Relaxed point defects in Zr6C5 (C2/m)

Each is one defect in a periodic cell, named by the atoms that it adds and removes. Nearby atoms may have rearranged, and its site needn't be the most stable one. Unless it was free, the lattice is the bulk crystal's, which may come from another functional.

O in place of one C atom (C24OZr30), relaxed in r2SCAN:
55
Lattice="-7.7243 0 5.4513 -6.7404 -5.0006 -5.4518 -13.4807 -20.0025 -10.9036" pbc="T T T"
Zr -19.277 -23.254 -15.037
O -21.19 -23.324 -13.63
C -18.322 -21.687 -13.629
Zr -23.104 -23.254 -12.222
Zr -20.161 -21.728 -12.22
Zr -17.429 -20.005 -12.204
C -25.052 -23.315 -10.904
C -22.155 -21.704 -10.923
C -19.274 -20.014 -10.916
C -13.486 -19.994 -10.89
C -16.366 -18.313 -10.889
C -13.485 -16.704 -10.884
Zr -24.139 -21.741 -9.559
Zr -21.111 -20 -9.606
Zr -18.362 -18.264 -9.57
Zr -15.48 -16.728 -9.587
Zr -12.427 -14.998 -9.606
C -20.233 -18.332 -8.18
C -17.318 -16.687 -8.178
C -11.557 -13.334 -8.175
Zr -22.117 -18.261 -6.798
Zr -19.226 -16.741 -6.797
Zr -13.443 -13.259 -6.794
Zr -10.546 -11.745 -6.797
Zr -16.473 -14.998 -6.749
C -18.312 -15.002 -5.452
C -15.418 -13.319 -5.455
C -12.535 -11.673 -5.458
C -9.626 -10.013 -5.44
C -6.741 -8.318 -5.449
Zr -11.47 -10.004 -4.152
Zr -17.398 -13.259 -4.114
Zr -14.508 -11.745 -4.111
Zr -8.717 -8.258 -4.11
Zr -5.822 -6.743 -4.111
C -16.388 -11.67 -2.725
C -10.603 -8.334 -2.729
C -7.71 -6.636 -2.726
Zr -15.513 -9.999 -1.299
Zr -12.486 -8.259 -1.339
Zr -9.597 -6.743 -1.341
Zr -12.623 -5.002 -1.301
Zr -6.827 -5.029 -1.269
Zr -3.797 -3.262 -1.334
C -11.572 -6.681 0
C -8.673 -4.992 -0.014
C -5.794 -3.311 -0.015
C -2.884 -1.671 0.006
Zr -10.521 -5.002 1.3
Zr -7.767 -3.259 1.345
Zr -4.873 -1.744 1.345
Zr -1.852 -0.028 1.269
C -9.651 -3.33 2.727
C -6.755 -1.668 2.724
Zr -8.636 -1.744 4.11

One interstitial H atom (C20HZr24), relaxed in r2SCAN with the lattice free:
45
Lattice="4.8316 -5.0006 -5.4526 -9.6631 0 10.9052 -11.5683 10.0012 0.0031" pbc="T T T"
Zr -2.945 1.753 -4.122
Zr -5.829 3.257 -4.111
C 0.959 -1.664 -2.729
H -1.929 -0.001 -2.728
C -4.818 1.662 -2.727
Zr -0.913 -1.756 -1.333
Zr -3.964 -0.001 -1.29
Zr -6.842 4.999 -1.297
Zr -9.597 6.742 -1.342
C -0.005 -3.316 -0.001
C -2.897 -1.685 -0.005
C -0.01 -0.001 -0.007
C -2.897 1.683 -0.005
C -5.793 3.315 0.002
C -8.68 4.999 0.004
Zr -1.985 -3.258 1.339
Zr -4.878 -1.745 1.34
Zr -1.848 -0.001 1.294
Zr -4.878 1.743 1.34
Zr -7.776 3.245 1.33
Zr -10.525 4.999 1.295
C -3.872 -3.338 2.724
C -6.761 1.666 2.725
C -9.649 3.336 2.726
C -12.545 8.334 2.726
Zr -8.643 1.743 4.11
Zr -11.536 3.256 4.111
Zr -11.536 6.743 4.111
Zr -14.429 8.258 4.111
Zr -5.892 -0.001 4.154
Zr -14.565 4.999 4.158
C -4.837 -1.686 5.451
C -7.73 -0.001 5.451
C -10.624 1.683 5.455
C -13.516 3.314 5.451
C -10.623 4.999 5.451
C -13.516 6.685 5.451
Zr -9.558 -0.001 6.739
Zr -12.461 4.999 6.748
Zr -6.817 -1.745 6.791
Zr -15.493 6.742 6.794
C -11.592 3.332 8.177
C -17.376 6.665 8.179
Zr -10.577 1.753 9.572
Zr -13.475 3.256 9.563

Cu in place of one Zr atom (C25CuZr29), relaxed in r2SCAN:
55
Lattice="-7.7243 0 5.4513 -6.7404 -5.0006 -5.4518 -13.4807 -20.0025 -10.9036" pbc="T T T"
C -21.225 -23.339 -13.601
C -18.263 -21.636 -13.595
Zr -23.046 -23.263 -12.263
Zr -20.169 -21.755 -12.263
Zr -17.43 -20.012 -12.202
C -24.947 -23.361 -10.979
C -22.151 -21.681 -10.9
C -19.271 -20.004 -10.9
C -16.348 -18.318 -10.891
Zr -24.179 -21.797 -9.578
Zr -21.106 -20.012 -9.608
Zr -18.351 -18.259 -9.558
Zr -15.433 -16.745 -9.566
Zr -12.431 -15.018 -9.607
Cu -12.768 -17.884 -9.414
C -17.349 -16.672 -8.181
C -11.552 -13.338 -8.175
C -20.229 -18.342 -8.146
Zr -22.092 -18.258 -6.761
Zr -19.223 -16.782 -6.757
Zr -13.431 -13.257 -6.79
Zr -10.541 -11.755 -6.794
Zr -16.471 -15.004 -6.745
C -21.229 -16.624 -5.494
C -15.417 -13.322 -5.453
C -9.637 -10.007 -5.451
C -18.319 -15.025 -5.444
C -12.518 -11.698 -5.445
Zr -11.468 -10.009 -4.155
Zr -8.522 -4.99 -4.169
Zr -17.395 -13.267 -4.107
Zr -14.507 -11.745 -4.113
Zr -8.726 -8.261 -4.119
Zr -5.829 -6.745 -4.126
C -16.38 -11.692 -2.719
C -10.594 -8.338 -2.725
C -7.687 -6.646 -2.737
Zr -3.827 -3.26 -1.358
Zr -15.523 -10.014 -1.294
Zr -12.486 -8.27 -1.345
Zr -9.588 -6.754 -1.344
Zr -12.64 -4.999 -1.259
Zr -6.831 -4.996 -1.313
C -14.508 -5.107 -0.072
C -14.462 -8.322 -0.002
C -11.577 -6.68 0.006
C -8.662 -5.017 -0.006
C -5.787 -3.315 -0.017
C -2.898 -1.688 0.001
Zr -10.518 -5.007 1.272
Zr -7.759 -3.264 1.338
Zr -4.866 -1.74 1.346
C -9.674 -3.349 2.704
C -6.749 -1.678 2.717
Zr -8.646 -1.765 4.098

Cu in place of one C atom (C24CuZr30), relaxed in r2SCAN:
55
Lattice="-7.7243 0 5.4513 -6.7404 -5.0006 -5.4518 -13.4807 -20.0025 -10.9036" pbc="T T T"
Zr -19.169 -23.248 -15.109
Cu -21.186 -23.383 -13.628
C -18.311 -21.663 -13.631
Zr -17.411 -19.993 -12.22
Zr -23.203 -23.248 -12.148
Zr -20.118 -21.631 -12.149
C -25.047 -23.295 -10.903
C -22.156 -21.675 -10.887
C -19.25 -19.997 -10.883
C -16.378 -18.312 -10.921
Zr -15.513 -16.63 -9.655
Zr -21.109 -19.986 -9.586
Zr -18.323 -18.267 -9.551
Zr -12.43 -15.001 -9.604
Zr -24.115 -21.706 -9.54
C -20.225 -18.339 -8.172
C -17.32 -16.662 -8.174
C -11.554 -13.328 -8.179
Zr -22.112 -18.254 -6.787
Zr -19.24 -16.706 -6.813
Zr -13.442 -13.275 -6.79
Zr -10.553 -11.753 -6.81
Zr -16.461 -15.001 -6.748
C -21.206 -20.012 -5.478
C -21.2 -16.675 -5.466
C -18.308 -14.981 -5.451
C -9.641 -9.996 -5.47
C -15.412 -13.321 -5.444
C -12.526 -11.694 -5.425
Zr -17.399 -13.257 -4.119
Zr -14.509 -11.755 -4.092
Zr -11.48 -9.992 -4.133
Zr -8.708 -8.275 -4.11
Zr -5.833 -6.727 -4.106
C -16.391 -11.668 -2.727
C -10.597 -8.328 -2.721
C -7.705 -6.668 -2.724
Zr -15.506 -9.985 -1.315
Zr -12.476 -8.256 -1.331
Zr -9.577 -6.727 -1.343
Zr -3.827 -3.265 -1.35
Zr -6.767 -5.112 -1.181
C -14.462 -8.32 -0.005
C -11.568 -6.679 0.002
C -8.669 -5.009 0.029
C -5.772 -3.311 0.02
C -2.884 -1.693 -0.023
Zr -1.903 -0.112 1.184
Zr -10.516 -5.008 1.315
Zr -7.763 -3.252 1.338
Zr -4.857 -1.752 1.361
C -9.65 -3.337 2.724
C -6.743 -1.666 2.729
Zr -8.624 -1.754 4.094
Zr -5.878 -0.007 4.139

Pt in place of one Zr atom (C25PtZr29), relaxed in r2SCAN:
55
Lattice="-7.7243 0 5.4513 -6.7404 -5.0006 -5.4518 -13.4807 -20.0025 -10.9036" pbc="T T T"
Zr -22.029 -24.992 -15.06
Pt -19.315 -23.267 -14.989
C -21.187 -23.339 -13.627
C -18.296 -21.686 -13.631
Zr -23.042 -23.253 -12.26
Zr -20.166 -21.755 -12.263
Zr -17.434 -20.02 -12.208
C -25.035 -23.333 -10.906
C -22.152 -21.685 -10.902
C -19.269 -20.005 -10.907
C -16.349 -18.317 -10.897
Zr -24.162 -21.771 -9.565
Zr -21.104 -20.001 -9.607
Zr -18.352 -18.255 -9.559
Zr -15.428 -16.739 -9.574
Zr -12.436 -15.024 -9.619
C -17.336 -16.678 -8.177
C -11.554 -13.338 -8.176
C -20.226 -18.327 -8.149
Zr -22.093 -18.237 -6.778
Zr -19.229 -16.753 -6.771
Zr -13.433 -13.254 -6.789
Zr -10.534 -11.763 -6.781
Zr -16.47 -14.995 -6.746
C -21.223 -16.61 -5.521
C -18.32 -15.02 -5.44
C -15.416 -13.316 -5.449
C -12.518 -11.694 -5.444
C -9.632 -10.003 -5.449
C -6.733 -8.297 -5.442
C -6.728 -4.994 -5.437
Zr -11.468 -10 -4.152
Zr -17.395 -13.259 -4.108
Zr -14.506 -11.737 -4.115
Zr -8.723 -8.251 -4.109
Zr -5.815 -6.74 -4.099
C -16.383 -11.677 -2.717
C -10.594 -8.329 -2.723
C -7.691 -6.641 -2.731
Zr -15.528 -9.99 -1.298
Zr -12.481 -8.25 -1.337
Zr -9.588 -6.747 -1.337
Zr -12.62 -4.99 -1.268
Zr -6.825 -4.998 -1.305
Zr -3.822 -3.268 -1.347
C -11.576 -6.665 0.011
C -8.673 -5 -0.005
C -5.784 -3.31 -0.015
C -2.89 -1.672 -0.006
Zr -10.52 -4.998 1.292
Zr -7.759 -3.253 1.345
Zr -4.867 -1.738 1.346
C -9.656 -3.324 2.728
C -6.755 -1.657 2.731
Zr -8.636 -1.733 4.117

Pt in place of one C atom (C24PtZr30), relaxed in r2SCAN:
55
Lattice="-7.7243 0 5.4513 -6.7404 -5.0006 -5.4518 -13.4807 -20.0025 -10.9036" pbc="T T T"
Zr -19.154 -23.235 -15.134
Pt -21.187 -23.404 -13.628
C -18.301 -21.653 -13.634
Zr -17.416 -19.992 -12.23
Zr -23.217 -23.236 -12.121
Zr -20.114 -21.616 -12.126
C -25.048 -23.288 -10.902
C -22.159 -21.665 -10.866
C -19.243 -19.99 -10.875
C -16.381 -18.312 -10.938
Zr -15.515 -16.614 -9.679
Zr -21.108 -19.986 -9.579
Zr -12.426 -14.993 -9.61
Zr -24.116 -21.697 -9.532
Zr -18.324 -18.266 -9.546
C -20.221 -18.338 -8.173
C -17.331 -16.652 -8.17
C -11.558 -13.328 -8.181
Zr -22.115 -18.256 -6.807
Zr -19.239 -16.696 -6.821
Zr -13.444 -13.28 -6.788
Zr -10.562 -11.751 -6.817
Zr -16.466 -14.993 -6.742
C -21.206 -20.02 -5.498
C -21.198 -16.665 -5.487
C -18.308 -14.976 -5.451
C -9.648 -9.989 -5.479
C -15.413 -13.322 -5.44
C -12.517 -11.712 -5.405
Zr -17.402 -13.253 -4.119
Zr -14.515 -11.763 -4.084
Zr -11.474 -9.991 -4.123
Zr -8.706 -8.279 -4.113
Zr -5.837 -6.733 -4.108
C -16.395 -11.667 -2.727
C -10.592 -8.328 -2.719
C -7.705 -6.686 -2.724
Zr -3.826 -3.264 -1.355
Zr -15.506 -9.985 -1.322
Zr -12.473 -8.252 -1.331
Zr -9.573 -6.733 -1.341
Zr -6.75 -5.135 -1.132
C -14.461 -8.321 -0.009
C -11.567 -6.675 0.001
C -8.669 -5.018 0.049
C -5.769 -3.31 0.037
C -2.893 -1.71 -0.044
Zr -1.92 -0.134 1.136
Zr -10.52 -5.007 1.317
Zr -7.76 -3.254 1.358
Zr -4.848 -1.75 1.367
C -9.653 -3.337 2.723
C -6.738 -1.666 2.729
Zr -8.619 -1.761 4.087
Zr -5.874 -0.007 4.139

Ag in place of one Zr atom (AgC25Zr29), relaxed in r2SCAN:
55
Lattice="-7.7243 0 5.4513 -6.7404 -5.0006 -5.4518 -13.4807 -20.0025 -10.9036" pbc="T T T"
Ag -19.299 -23.275 -14.969
C -21.275 -23.348 -13.565
C -18.213 -21.594 -13.563
Zr -20.161 -21.754 -12.27
Zr -23.059 -23.256 -12.248
Zr -17.421 -19.99 -12.182
C -24.949 -23.346 -10.976
C -22.147 -21.672 -10.9
C -19.271 -19.996 -10.899
C -16.34 -18.304 -10.887
Zr -24.166 -21.776 -9.569
Zr -21.105 -20.004 -9.609
Zr -18.351 -18.249 -9.552
Zr -15.42 -16.741 -9.562
Zr -12.426 -15.026 -9.605
C -17.345 -16.664 -8.18
C -11.553 -13.329 -8.172
C -20.229 -18.331 -8.148
Zr -22.096 -18.239 -6.773
Zr -19.227 -16.76 -6.768
Zr -13.43 -13.25 -6.786
Zr -10.54 -11.743 -6.786
Zr -16.468 -14.995 -6.744
C -21.235 -16.59 -5.54
C -18.319 -15.02 -5.441
C -15.417 -13.314 -5.45
C -12.517 -11.689 -5.441
C -9.634 -10.001 -5.446
Zr -11.465 -9.999 -4.151
Zr -8.532 -4.989 -4.161
Zr -17.396 -13.259 -4.104
Zr -14.507 -11.736 -4.113
Zr -8.725 -8.253 -4.113
Zr -5.827 -6.747 -4.116
C -16.387 -11.679 -2.722
C -10.591 -8.33 -2.722
C -7.687 -6.643 -2.731
Zr -15.531 -9.993 -1.301
Zr -12.485 -8.262 -1.341
Zr -9.591 -6.747 -1.339
Zr -12.639 -4.995 -1.264
Zr -6.839 -4.993 -1.303
Zr -3.819 -3.242 -1.347
C -14.46 -8.313 0.001
C -11.577 -6.675 0.009
C -8.668 -5.009 0.002
C -5.784 -3.307 -0.02
C -2.892 -1.673 0.014
Zr -10.52 -5.002 1.282
Zr -7.757 -3.255 1.341
Zr -4.866 -1.732 1.35
C -9.666 -3.334 2.71
C -6.748 -1.668 2.721
Zr -8.642 -1.756 4.102
C -7.768 -0.095 5.38

Ag in place of one C atom (AgC24Zr30), relaxed in r2SCAN:
55
Lattice="-7.7243 0 5.4513 -6.7404 -5.0006 -5.4518 -13.4807 -20.0025 -10.9036" pbc="T T T"
Zr -19.127 -23.237 -15.148
Ag -21.19 -23.41 -13.63
C -18.324 -21.663 -13.636
Zr -17.414 -19.993 -12.233
Zr -23.254 -23.237 -12.111
Zr -20.1 -21.586 -12.111
C -25.052 -23.289 -10.904
C -22.158 -21.676 -10.887
C -19.243 -19.989 -10.868
C -16.38 -18.314 -10.926
Zr -15.54 -16.585 -9.696
Zr -21.114 -19.983 -9.575
Zr -12.436 -15.001 -9.609
Zr -24.115 -21.694 -9.532
Zr -18.318 -18.274 -9.543
C -20.227 -18.342 -8.172
C -17.316 -16.662 -8.172
C -11.561 -13.329 -8.182
Zr -22.118 -18.257 -6.789
Zr -19.25 -16.694 -6.824
Zr -13.447 -13.287 -6.788
Zr -10.563 -11.758 -6.819
Zr -16.464 -15.001 -6.747
C -21.216 -20.016 -5.484
C -21.207 -16.676 -5.469
C -18.312 -14.978 -5.452
C -9.657 -9.988 -5.488
C -15.416 -13.324 -5.442
C -12.521 -11.716 -5.403
Zr -17.406 -13.258 -4.122
Zr -14.518 -11.767 -4.081
Zr -11.485 -9.991 -4.122
Zr -8.713 -8.286 -4.116
Zr -5.842 -6.73 -4.109
C -16.399 -11.67 -2.73
C -10.599 -8.328 -2.722
C -7.71 -6.669 -2.726
Zr -3.842 -3.272 -1.361
Zr -15.51 -9.982 -1.33
Zr -12.478 -8.257 -1.331
Zr -9.577 -6.73 -1.344
Zr -6.742 -5.167 -1.127
C -14.468 -8.323 -0.011
C -11.572 -6.679 0
C -8.668 -5.014 0.031
C -5.78 -3.312 0.022
C -2.898 -1.714 -0.049
Zr -1.937 -0.167 1.126
Zr -10.522 -5.013 1.317
Zr -7.766 -3.255 1.336
Zr -4.856 -1.757 1.367
C -9.656 -3.34 2.719
C -6.745 -1.669 2.729
Zr -8.625 -1.766 4.081
Zr -5.881 -0.012 4.134

Zn in place of one Zr atom (C25ZnZr29), relaxed in r2SCAN:
55
Lattice="-7.7243 0 5.4513 -6.7404 -5.0006 -5.4518 -13.4807 -20.0025 -10.9036" pbc="T T T"
Zn -19.389 -23.113 -14.998
C -21.232 -23.351 -13.597
C -18.263 -21.642 -13.598
Zr -23.058 -23.258 -12.25
Zr -20.169 -21.754 -12.267
Zr -17.426 -20.003 -12.193
C -24.983 -23.349 -10.954
C -22.153 -21.682 -10.901
C -19.272 -20.003 -10.903
C -16.352 -18.317 -10.891
Zr -24.167 -21.778 -9.571
Zr -21.107 -20.007 -9.607
Zr -18.354 -18.253 -9.557
Zr -15.43 -16.749 -9.561
Zr -12.429 -15.023 -9.601
C -20.231 -18.339 -8.155
C -17.345 -16.67 -8.18
C -11.556 -13.339 -8.175
Zr -22.1 -18.254 -6.768
Zr -19.227 -16.769 -6.763
Zr -13.434 -13.255 -6.792
Zr -10.545 -11.745 -6.791
Zr -16.473 -15.001 -6.744
C -21.226 -16.633 -5.502
C -15.418 -13.318 -5.45
C -18.32 -15.02 -5.441
C -12.519 -11.693 -5.444
C -9.635 -10.006 -5.448
Zr -11.469 -10.003 -4.155
Zr -8.54 -4.994 -4.163
Zr -17.4 -13.261 -4.107
Zr -14.51 -11.74 -4.114
Zr -8.724 -8.259 -4.114
Zr -5.828 -6.738 -4.117
C -16.384 -11.681 -2.719
C -10.597 -8.334 -2.725
C -7.695 -6.649 -2.733
Zr -3.822 -3.252 -1.356
Zr -15.525 -10.007 -1.293
Zr -12.486 -8.264 -1.34
Zr -9.592 -6.75 -1.341
Zr -12.638 -4.996 -1.267
Zr -6.838 -4.992 -1.313
C -14.463 -8.317 -0.001
C -11.579 -6.679 0.007
C -14.496 -5.072 -0.047
C -8.67 -5.01 0
C -5.786 -3.314 -0.019
C -2.897 -1.683 0.003
Zr -10.528 -5 1.282
Zr -7.762 -3.261 1.339
Zr -4.868 -1.739 1.345
C -9.669 -3.339 2.712
C -6.751 -1.67 2.721
Zr -8.639 -1.757 4.105

Zn in place of one C atom (C24ZnZr30), relaxed in r2SCAN:
55
Lattice="-7.7243 0 5.4513 -6.7404 -5.0006 -5.4518 -13.4807 -20.0025 -10.9036" pbc="T T T"
Zr -19.157 -23.245 -15.122
Zn -21.186 -23.384 -13.628
C -18.308 -21.659 -13.633
Zr -17.41 -19.993 -12.222
Zr -23.214 -23.244 -12.134
Zr -20.11 -21.617 -12.139
C -25.048 -23.291 -10.902
C -22.159 -21.672 -10.881
C -19.246 -19.991 -10.875
C -16.379 -18.313 -10.927
Zr -15.521 -16.617 -9.665
Zr -21.108 -19.986 -9.584
Zr -12.434 -14.999 -9.604
Zr -24.114 -21.702 -9.537
Zr -18.317 -18.271 -9.546
C -20.225 -18.339 -8.171
C -17.323 -16.658 -8.171
C -11.554 -13.327 -8.182
Zr -22.112 -18.253 -6.786
Zr -19.242 -16.701 -6.816
Zr -13.44 -13.276 -6.788
Zr -10.55 -11.756 -6.809
Zr -16.457 -14.999 -6.748
C -21.206 -20.014 -5.485
C -21.196 -16.671 -5.472
C -18.308 -14.979 -5.451
C -9.645 -9.99 -5.478
C -15.414 -13.319 -5.443
C -12.522 -11.704 -5.42
Zr -17.399 -13.256 -4.119
Zr -14.509 -11.757 -4.089
Zr -11.481 -9.992 -4.13
Zr -8.711 -8.275 -4.113
Zr -5.835 -6.724 -4.105
C -16.391 -11.669 -2.729
C -10.596 -8.327 -2.719
C -7.705 -6.679 -2.724
Zr -3.833 -3.269 -1.354
Zr -15.507 -9.985 -1.317
Zr -12.476 -8.256 -1.331
Zr -9.575 -6.724 -1.344
Zr -6.761 -5.126 -1.166
C -14.46 -8.318 -0.006
C -11.567 -6.681 0.001
C -8.668 -5.013 0.036
C -5.771 -3.311 0.026
C -2.888 -1.702 -0.029
Zr -1.909 -0.126 1.169
Zr -10.514 -5.01 1.316
Zr -7.762 -3.251 1.337
Zr -4.86 -1.755 1.36
C -9.649 -3.337 2.722
C -6.743 -1.667 2.731
Zr -8.625 -1.756 4.091
Zr -5.88 -0.009 4.138

Mg in place of one Zr atom (C25MgZr29), relaxed in r2SCAN:
55
Lattice="-7.7243 0 5.4513 -6.7404 -5.0006 -5.4518 -13.4807 -20.0025 -10.9036" pbc="T T T"
Mg -19.299 -23.263 -15.021
C -21.229 -23.35 -13.593
C -18.259 -21.637 -13.594
Zr -20.167 -21.75 -12.264
Zr -23.063 -23.254 -12.244
Zr -17.42 -19.996 -12.191
C -25.001 -23.339 -10.935
C -22.151 -21.677 -10.9
C -19.267 -19.998 -10.9
C -16.352 -18.311 -10.891
Zr -24.153 -21.761 -9.565
Zr -21.103 -20.001 -9.607
Zr -18.348 -18.248 -9.556
Zr -15.422 -16.748 -9.56
Zr -12.428 -15.027 -9.601
C -20.229 -18.334 -8.161
C -17.341 -16.664 -8.178
C -11.554 -13.334 -8.174
Zr -22.1 -18.246 -6.769
Zr -19.228 -16.758 -6.765
Zr -13.431 -13.253 -6.79
Zr -10.544 -11.734 -6.791
Zr -16.47 -14.998 -6.743
C -21.226 -16.625 -5.51
C -18.315 -15.013 -5.442
C -15.415 -13.314 -5.449
C -12.516 -11.687 -5.444
C -9.632 -9.999 -5.447
Zr -11.465 -9.998 -4.153
Zr -8.549 -4.992 -4.155
Zr -17.398 -13.258 -4.106
Zr -14.507 -11.737 -4.112
Zr -8.72 -8.255 -4.112
Zr -5.826 -6.741 -4.116
C -16.385 -11.673 -2.722
C -10.594 -8.332 -2.723
C -7.696 -6.651 -2.728
Zr -15.521 -9.999 -1.295
Zr -12.483 -8.261 -1.339
Zr -9.589 -6.746 -1.338
Zr -12.628 -4.997 -1.277
Zr -6.84 -4.987 -1.308
Zr -3.813 -3.241 -1.349
C -14.461 -8.313 0
C -11.574 -6.68 0.006
C -14.48 -5.05 -0.03
C -8.67 -5.005 0.004
C -5.783 -3.31 -0.011
C -2.89 -1.676 0.007
Zr -10.523 -4.995 1.285
Zr -7.759 -3.256 1.341
Zr -4.866 -1.735 1.347
C -9.66 -3.33 2.716
C -6.748 -1.664 2.724
Zr -8.632 -1.745 4.111

Mg in place of one C atom (C24MgZr30), relaxed in r2SCAN:
55
Lattice="-7.7243 0 5.4513 -6.7404 -5.0006 -5.4518 -13.4807 -20.0025 -10.9036" pbc="T T T"
Zr -19.124 -23.236 -15.147
Mg -21.19 -23.458 -13.63
C -18.325 -21.662 -13.639
Zr -17.42 -19.996 -12.236
Zr -23.257 -23.236 -12.112
Zr -20.106 -21.588 -12.123
C -25.052 -23.287 -10.904
C -22.16 -21.673 -10.888
C -19.248 -19.991 -10.872
C -16.379 -18.317 -10.925
Zr -15.534 -16.587 -9.684
Zr -21.114 -19.983 -9.58
Zr -12.441 -14.998 -9.606
Zr -24.115 -21.694 -9.534
Zr -18.31 -18.282 -9.54
C -20.229 -18.343 -8.17
C -17.315 -16.661 -8.169
C -11.56 -13.323 -8.184
Zr -22.117 -18.253 -6.779
Zr -19.249 -16.694 -6.823
Zr -16.458 -14.998 -6.75
Zr -13.444 -13.281 -6.786
Zr -10.549 -11.765 -6.811
C -21.218 -20.013 -5.482
C -21.205 -16.672 -5.469
C -18.312 -14.975 -5.452
C -9.651 -9.989 -5.484
C -15.416 -13.318 -5.445
C -12.518 -11.716 -5.402
Zr -17.405 -13.256 -4.122
Zr -14.515 -11.765 -4.08
Zr -11.48 -9.994 -4.12
Zr -8.715 -8.28 -4.118
Zr -5.844 -6.716 -4.104
C -16.396 -11.672 -2.731
C -10.6 -8.322 -2.72
C -7.71 -6.66 -2.726
Zr -3.85 -3.28 -1.364
Zr -15.51 -9.982 -1.324
Zr -12.479 -8.256 -1.33
Zr -9.575 -6.716 -1.348
Zr -6.729 -5.173 -1.12
C -14.467 -8.318 -0.008
C -11.572 -6.678 0
C -8.666 -5.011 0.03
C -5.781 -3.315 0.021
C -2.901 -1.715 -0.05
Zr -1.95 -0.173 1.12
Zr -10.513 -5.014 1.316
Zr -7.767 -3.251 1.327
Zr -4.87 -1.764 1.359
C -9.655 -3.341 2.717
C -6.748 -1.67 2.73
Zr -8.629 -1.763 4.079
Zr -5.89 -0.013 4.135

La in place of one Zr atom (C25LaZr29), relaxed in r2SCAN:
55
Lattice="-7.7243 0 5.4513 -6.7404 -5.0006 -5.4518 -13.4807 -20.0025 -10.9036" pbc="T T T"
La -19.186 -23.473 -14.869
C -21.301 -23.327 -13.568
C -18.235 -21.558 -13.558
Zr -23.08 -23.248 -12.248
Zr -20.192 -21.708 -12.21
Zr -17.42 -19.964 -12.183
C -24.956 -23.312 -10.985
C -22.152 -21.67 -10.899
C -19.271 -19.985 -10.897
C -16.373 -18.297 -10.896
Zr -24.093 -21.712 -9.571
Zr -21.112 -19.996 -9.609
Zr -18.357 -18.242 -9.566
Zr -15.451 -16.742 -9.559
Zr -12.421 -15.019 -9.599
C -20.235 -18.336 -8.177
C -17.351 -16.655 -8.187
C -11.559 -13.325 -8.178
Zr -22.119 -18.254 -6.785
Zr -19.221 -16.75 -6.785
Zr -16.468 -14.99 -6.753
Zr -13.442 -13.249 -6.793
Zr -10.561 -11.71 -6.809
C -21.226 -16.649 -5.5
C -18.311 -15.005 -5.451
C -15.42 -13.311 -5.453
C -6.746 -8.34 -5.457
C -12.53 -11.682 -5.447
C -9.635 -9.997 -5.447
Zr -11.473 -9.994 -4.153
Zr -17.403 -13.255 -4.115
Zr -14.508 -11.745 -4.111
Zr -8.726 -8.269 -4.109
Zr -5.848 -6.796 -4.146
C -16.391 -11.675 -2.73
C -10.602 -8.334 -2.728
C -7.704 -6.653 -2.733
Zr -12.486 -8.277 -1.352
Zr -15.522 -10.006 -1.3
Zr -9.599 -6.753 -1.345
Zr -6.873 -5 -1.266
Zr -3.791 -3.215 -1.307
C -11.58 -6.683 -0.003
C -8.671 -5.013 0.012
C -5.79 -3.307 -0.009
C -2.892 -1.679 0.014
Zr -10.483 -5.009 1.27
Zr -7.755 -3.256 1.341
Zr -1.882 -0.024 1.285
Zr -4.873 -1.734 1.351
C -9.669 -3.342 2.712
C -6.756 -1.672 2.717
Zr -8.642 -1.768 4.088
Zr -5.887 -0.029 4.103
C -7.799 -0.089 5.349

La in place of one C atom (C24LaZr30), relaxed in r2SCAN:
55
Lattice="-7.7243 0 5.4513 -6.7404 -5.0006 -5.4518 -13.4807 -20.0025 -10.9036" pbc="T T T"
Zr -19.329 -23.114 -14.852
C -21.224 -23.312 -13.606
C -18.319 -21.651 -13.606
Zr -23.008 -23.199 -12.207
Zr -20.205 -21.712 -12.202
Zr -17.431 -20 -12.196
C -25.096 -23.392 -10.951
C -19.278 -20 -10.897
C -16.406 -18.296 -10.882
C -13.514 -16.662 -10.886
C -22.164 -21.659 -10.844
Zr -24.162 -21.753 -9.568
Zr -21.082 -20 -9.563
Zr -18.352 -18.203 -9.623
Zr -12.453 -14.999 -9.607
Zr -15.512 -20 -9.473
Zr -15.489 -16.719 -9.544
C -17.361 -16.653 -8.155
C -11.579 -13.348 -8.154
C -20.196 -18.419 -8.089
Zr -22.278 -18.118 -6.846
Zr -19.239 -16.771 -6.782
Zr -10.593 -11.72 -6.774
Zr -16.495 -14.999 -6.719
Zr -13.464 -13.287 -6.75
C -12.556 -11.664 -5.452
C -18.332 -14.999 -5.436
C -15.424 -13.34 -5.392
C -9.668 -9.999 -5.442
C -6.773 -8.336 -5.434
Zr -17.422 -13.247 -4.116
Zr -14.511 -11.736 -4.095
Zr -11.504 -9.999 -4.133
Zr -8.749 -8.279 -4.092
Zr -5.848 -6.885 -3.948
C -16.419 -11.649 -2.728
C -10.621 -8.345 -2.703
C -7.743 -6.687 -2.702
Zr -11.733 -4.998 -1.895
Zr -15.547 -9.999 -1.274
Zr -12.499 -8.227 -1.33
Zr -9.527 -6.8 -1.303
Zr -6.859 -4.998 -1.284
Zr -3.853 -3.276 -1.322
La -13.819 -4.998 -0.451
C -11.615 -6.606 -0.047
C -8.66 -4.998 0.04
C -5.816 -3.333 0
C -2.925 -1.701 0.021
Zr -10.528 -4.998 1.282
Zr -4.872 -1.794 1.28
Zr -7.771 -3.261 1.357
C -9.679 -3.348 2.724
C -6.716 -1.578 2.815
Zr -8.797 -1.88 4.058
